Relaxed structures from a DFT study of these cases:
- a Si dangling bond (backed by three Si) with As in place of the Si near the interface of SiO2 on Si0.75Ge0.25(001) strained to Si
- a Si dangling bond (backed by three Si) near the interface of SiO2 on Si0.75Ge0.25(001) strained to Si

They can include metastable forms and reference structures, such as a clean host or a free molecule. Learned potentials proposed many of the starting structures, and made any amorphous part.

A periodic cell (AsGe20H5O69Si112, charge +2), relaxed in r2SCAN:
207
Lattice="10.8886 0 0 0 10.8886 0 0.5327 0.1803 30.2467" pbc="T T T"
O 2.833 8.193 0.16
O 8.327 2.726 0.26
As 7.405 7.299 0.501
Si 4.392 4.107 0.592
Si 1.665 7.101 0.557
Si 3.97 9.307 0.603
Si 1.27 1.258 0.657
Si 7.251 1.572 0.731
Si 9.106 9.071 0.716
Si 9.436 3.812 0.819
Si 2.82 5.413 1.835
Si 2.833 0.036 1.941
Si 0.085 8.194 1.943
Si 5.644 8.185 1.915
Si 5.672 2.77 2.034
Si 8.309 5.574 1.966
Si 0.067 2.622 2.142
Si 8.289 10.842 2.077
Si 4.226 6.776 3.215
Si 4.213 1.401 3.297
Si 1.509 4.073 3.297
Si 1.469 9.555 3.299
Si 6.99 4.162 3.358
Si 9.707 6.813 3.363
Si 6.864 9.547 3.387
Si 9.627 1.284 3.468
Si 2.882 8.174 4.631
Si 2.879 2.757 4.704
Ge 0.151 5.413 4.749
Ge 5.536 5.455 4.738
Si 8.305 8.189 4.712
Si 8.315 2.763 4.755
Ge 0.129 10.821 4.821
Ge 5.512 10.914 4.77
Ge 1.519 1.391 6.129
Ge 6.936 1.411 6.146
Si 4.197 4.08 6.133
Ge 1.549 6.832 6.105
Ge 6.948 6.839 6.131
Si 4.162 9.505 6.114
Si 9.67 4.061 6.153
Si 9.62 9.484 6.173
Si 5.557 2.761 7.547
Si 2.877 5.447 7.542
Si 8.312 5.428 7.521
Si 5.544 8.197 7.527
Si 11.019 8.154 7.529
Si 2.851 10.87 7.53
Si 8.296 10.892 7.545
Si 11.016 2.725 7.556
Si 4.19 1.384 8.856
Si 9.641 1.372 8.908
Si 1.519 4.069 8.881
Si 6.956 4.085 8.891
Si 4.21 6.831 8.901
Si 9.659 6.793 8.868
Si 1.487 9.514 8.881
Si 6.92 9.536 8.882
Si 8.298 8.161 10.229
Si 2.887 2.738 10.282
Si 8.302 2.746 10.308
Ge 5.581 5.442 10.303
Ge 11.012 5.406 10.281
Si 2.854 8.197 10.292
Ge 5.529 10.913 10.278
Ge 11.001 10.861 10.305
Si 9.6 9.474 11.646
Ge 1.536 1.371 11.681
Ge 6.889 1.419 11.707
Si 4.224 4.07 11.694
Si 9.66 4.067 11.705
Ge 1.518 6.789 11.681
Ge 6.981 6.832 11.703
Si 4.17 9.569 11.684
Si 10.938 8.104 13.027
Si 5.559 8.238 13.022
Si 8.225 10.822 13.001
Si 11.043 2.718 13.071
Si 2.916 5.429 13.091
Si 8.34 5.431 13.119
Si 5.539 2.787 13.184
Si 2.862 10.905 13.153
Si 9.602 1.292 14.259
Si 1.425 9.432 14.326
Si 1.558 4.055 14.425
Si 4.269 6.885 14.389
Si 6.885 9.53 14.445
Si 6.979 4.138 14.522
Si 9.65 6.8 14.517
Si 4.184 1.421 14.571
Si 10.897 10.754 15.604
Si 8.381 2.652 15.727
Si 2.807 8.16 15.723
Ge 11.096 5.41 15.845
Si 8.275 8.22 15.831
Ge 5.774 5.749 15.87
Ge 5.582 10.921 15.924
Si 3.029 2.974 15.976
O 1.067 0.916 16.28
Si 10.079 3.62 17.011
Si 4.213 4.605 17.113
Si 3.958 9.619 17.107
Si 9.425 9.759 17.127
Si 7.3 1.165 17.179
Si 1.816 6.581 17.154
Si 0.81 1.998 17.467
O 2.319 2.618 17.463
Ge 6.944 7.183 17.526
O 3.03 5.61 17.664
O 8.369 10.906 17.66
H 3.02 10.549 17.795
O 5.026 3.982 18.368
H 9.646 3.994 18.367
O 10 8.97 18.437
O 6.802 2.016 18.47
O 1.106 7.226 18.459
Si 5.341 8.578 18.634
O 11.194 1.173 18.758
Si 6.326 3.413 19.139
O 7.556 4.479 19.149
O 9.594 6.424 19.198
Si 10.635 7.68 19.205
Si 8.019 6.026 19.408
O 5.935 9.876 19.457
O 4.751 7.543 19.76
Si 10.924 1.238 20.358
O 5.854 3.127 20.635
O 9.334 1.19 20.718
O 11.039 8.148 20.692
O 0.683 2.623 20.842
O 4.645 0.81 21.012
O 7.744 6.33 20.983
Si 5.638 10.43 20.965
O 0.707 10.787 20.988
O 3.26 3 21.23
Si 4.553 7.684 21.375
Si 4.708 2.361 21.48
O 1.58 4.989 21.609
Si 10.935 9.457 21.645
O 7.04 10.913 21.575
O 3.026 7.29 21.715
Si 1.775 3.369 21.767
O 4.931 9.213 21.775
Si 8.594 0.277 21.851
O 9.354 9.736 21.886
O 5.51 6.679 22.189
Si 7.001 6.115 22.419
Si 2.32 6.089 22.54
O 6.975 4.559 22.88
O 5.195 2.535 23.015
O 0.785 9.178 23.044
O 8.734 1.007 23.277
O 1.493 2.836 23.262
O 3.469 5.261 23.328
O 7.683 6.98 23.605
O 1.338 6.698 23.661
Si 6.19 3.511 23.848
H 1.938 3.245 24.011
Si 0.655 8.057 24.197
O 10.009 7.729 24.484
Si 8.079 1.223 24.73
O 7.19 2.575 24.704
O 5.319 4.377 24.906
Si 3.901 5.138 24.869
Si 8.569 7.217 24.934
O 7.184 10.804 25.129
O 2.717 4.231 25.523
O 1.334 8.591 25.548
O 4.023 6.59 25.556
O 8.695 5.807 25.744
O 9.302 1.438 25.77
O 7.953 8.366 25.907
O 5.432 8.842 25.942
Si 6.883 9.559 26.129
H 2.783 10.606 26.078
O 0.744 2.691 26.396
Si 4.534 7.677 26.641
Si 2.127 9.436 26.669
Si 2.027 3.572 26.822
Si 10.141 2.242 26.879
O 9.35 3.618 27.243
Si 8.963 5.199 27.217
O 3.25 8.423 27.299
O 3.127 2.627 27.534
O 6.939 10.192 27.634
O 5.312 4.163 27.651
O 1.64 4.773 27.829
O 5.395 6.851 27.755
O 1.088 9.953 27.812
O 10.192 6.048 27.892
O 5.376 1.459 27.962
O 10.34 1.198 28.122
O 7.617 5.395 28.092
Si 4.57 2.833 28.217
Si 6.028 5.471 28.315
Si 6.166 0.243 28.687
Si 0.582 5.554 28.751
Si 10.992 10.761 28.797
O 9.872 9.732 29.4
O 1.39 6.76 29.478
O 5.124 10.206 29.525
O 7.231 0.948 29.683
O 4.388 3.122 29.815
H 2.313 2.335 29.867
O 10.907 4.516 29.854
O 5.745 5.379 29.927
O 0.89 0.308 30.152

A periodic cell (AsGe20H5O69Si112), relaxed in HSE06:
207
Lattice="10.8886 0 0 0 10.8886 0 0.5327 0.1803 30.2467" pbc="T T T"
O 2.844 8.184 0.186
O 8.322 2.728 0.287
Si 4.406 4.117 0.64
Si 1.68 7.093 0.611
As 7.431 7.315 0.56
Si 1.286 1.261 0.708
Si 3.975 9.297 0.653
Si 7.252 1.572 0.778
Si 9.13 9.079 0.772
Si 9.429 3.807 0.865
Si 2.832 5.416 1.862
Si 2.835 0.022 1.977
Si 8.321 5.573 2.002
Si 0.101 8.185 1.97
Si 5.652 8.186 1.951
Si 5.679 2.77 2.058
Si 8.289 10.846 2.099
Si 0.061 2.614 2.171
Si 4.215 1.401 3.327
Si 1.516 4.067 3.322
Si 4.236 6.774 3.256
Si 1.473 9.546 3.343
Si 6.997 4.162 3.396
Si 9.716 6.813 3.397
Si 6.871 9.548 3.419
Si 9.627 1.277 3.509
Si 2.889 8.173 4.643
Si 2.885 2.758 4.714
Si 8.312 8.192 4.719
Si 8.323 2.76 4.764
Ge 0.157 5.405 4.763
Ge 5.539 5.445 4.756
Ge 0.131 10.819 4.839
Ge 5.513 10.912 4.785
Ge 1.555 6.833 6.124
Ge 6.955 6.841 6.148
Si 4.161 9.501 6.136
Ge 1.526 1.394 6.15
Ge 6.94 1.415 6.165
Si 4.195 4.075 6.161
Si 9.67 4.057 6.174
Si 9.619 9.48 6.196
Si 5.557 2.757 7.545
Si 2.878 5.446 7.541
Si 8.314 5.427 7.516
Si 5.549 8.196 7.524
Si 11.017 8.153 7.524
Si 2.852 10.871 7.528
Si 8.299 10.891 7.541
Si 11.018 2.725 7.554
Si 4.192 1.381 8.862
Si 9.642 1.372 8.912
Si 1.518 4.069 8.887
Si 6.957 4.083 8.892
Si 4.211 6.833 8.905
Si 9.66 6.791 8.871
Si 1.485 9.513 8.881
Si 6.922 9.538 8.886
Si 8.302 8.163 10.205
Si 2.888 2.739 10.258
Si 8.303 2.746 10.285
Ge 5.58 5.439 10.281
Ge 11.008 5.405 10.264
Si 2.854 8.2 10.268
Ge 5.53 10.911 10.263
Ge 10.999 10.859 10.285
Si 9.598 9.472 11.633
Ge 1.538 1.371 11.667
Ge 6.894 1.417 11.699
Si 4.221 4.068 11.68
Si 9.657 4.065 11.693
Ge 1.516 6.794 11.669
Ge 6.981 6.835 11.685
Si 4.165 9.569 11.673
Si 11.04 2.719 13.03
Si 10.936 8.109 13
Si 5.554 8.237 12.983
Si 8.229 10.818 12.976
Si 2.917 5.43 13.056
Si 8.336 5.432 13.083
Si 2.86 10.904 13.124
Si 5.533 2.784 13.152
Si 9.613 1.289 14.232
Si 1.421 9.436 14.308
Si 1.554 4.055 14.387
Si 4.268 6.888 14.358
Si 6.876 9.525 14.413
Si 4.179 1.421 14.549
Si 6.974 4.138 14.486
Si 9.641 6.804 14.482
Si 10.892 10.753 15.575
Si 8.372 2.65 15.671
Si 2.807 8.158 15.688
Ge 11.091 5.413 15.787
Ge 5.769 5.744 15.829
Si 8.255 8.211 15.789
Si 3.012 2.972 15.93
Ge 5.577 10.916 15.887
O 1.054 0.874 16.32
Si 10.069 3.623 16.947
Si 7.298 1.167 17.127
Si 4.2 4.601 17.061
Si 1.81 6.573 17.102
Si 3.96 9.61 17.083
Si 9.403 9.752 17.066
Si 0.796 2.015 17.439
O 2.303 2.629 17.424
Ge 6.931 7.179 17.499
O 3.022 5.605 17.626
O 8.366 10.908 17.619
H 3.027 10.537 17.778
O 5.018 3.982 18.323
H 9.623 4.008 18.296
O 6.804 2.025 18.422
O 1.09 7.211 18.413
O 9.986 8.96 18.378
Si 5.335 8.573 18.613
O 11.187 1.261 18.778
Si 6.314 3.413 19.09
O 7.54 4.48 19.143
Si 10.626 7.681 19.147
O 9.584 6.429 19.192
Si 8.008 6.028 19.383
O 5.926 9.867 19.453
O 4.757 7.549 19.766
Si 10.911 1.273 20.364
O 5.828 3.118 20.585
O 11.043 8.171 20.629
O 9.325 1.214 20.738
O 0.661 2.635 20.914
Si 5.633 10.428 20.948
O 4.637 0.805 21.004
O 7.749 6.318 20.971
O 0.69 10.807 20.966
O 3.247 2.988 21.242
Si 4.57 7.691 21.373
Si 4.704 2.358 21.453
Si 10.922 9.463 21.591
O 7.031 10.918 21.562
O 1.592 4.99 21.651
O 3.05 7.282 21.728
Si 8.586 0.27 21.84
Si 1.778 3.371 21.805
O 4.93 9.222 21.777
O 9.341 9.73 21.833
O 5.539 6.71 22.201
Si 7.024 6.123 22.412
Si 2.334 6.1 22.563
O 6.967 4.569 22.879
O 5.207 2.537 22.98
O 0.76 9.181 22.995
O 8.732 0.95 23.289
O 1.525 2.843 23.305
O 3.473 5.276 23.362
O 7.735 6.964 23.599
O 1.345 6.73 23.664
Si 6.189 3.504 23.829
H 1.958 3.263 24.052
Si 0.663 8.096 24.181
O 10.028 7.765 24.515
Si 8.084 1.215 24.735
O 7.197 2.564 24.665
O 5.312 4.34 24.903
Si 3.911 5.127 24.897
Si 8.59 7.231 24.946
O 7.182 10.816 25.168
O 1.372 8.674 25.492
O 2.719 4.237 25.553
O 4.062 6.575 25.577
O 9.313 1.464 25.754
O 8.731 5.833 25.765
O 7.946 8.379 25.897
O 5.434 8.84 25.979
H 2.828 10.632 26.147
Si 6.879 9.568 26.165
O 0.757 2.692 26.421
Si 4.539 7.668 26.671
Si 2.136 9.454 26.68
Si 10.148 2.244 26.887
Si 2.034 3.577 26.859
O 9.357 3.625 27.233
Si 8.98 5.208 27.238
O 3.233 8.401 27.287
O 3.144 2.642 27.558
O 5.332 4.159 27.672
O 6.928 10.198 27.663
O 5.393 6.841 27.783
O 1.067 9.945 27.796
O 1.633 4.772 27.856
O 10.207 6.041 27.922
O 5.371 1.456 28.002
O 10.329 1.177 28.103
O 7.621 5.404 28.083
Si 4.583 2.84 28.258
Si 6.038 5.466 28.35
Si 6.164 0.245 28.739
Si 0.586 5.545 28.805
Si 11 10.761 28.813
O 9.902 9.74 29.445
O 1.403 6.739 29.525
O 5.13 10.201 29.567
O 7.231 0.956 29.713
O 4.399 3.147 29.838
O 10.895 4.501 29.88
H 2.37 2.363 29.961
O 5.768 5.371 29.95
O 0.938 0.345 30.114
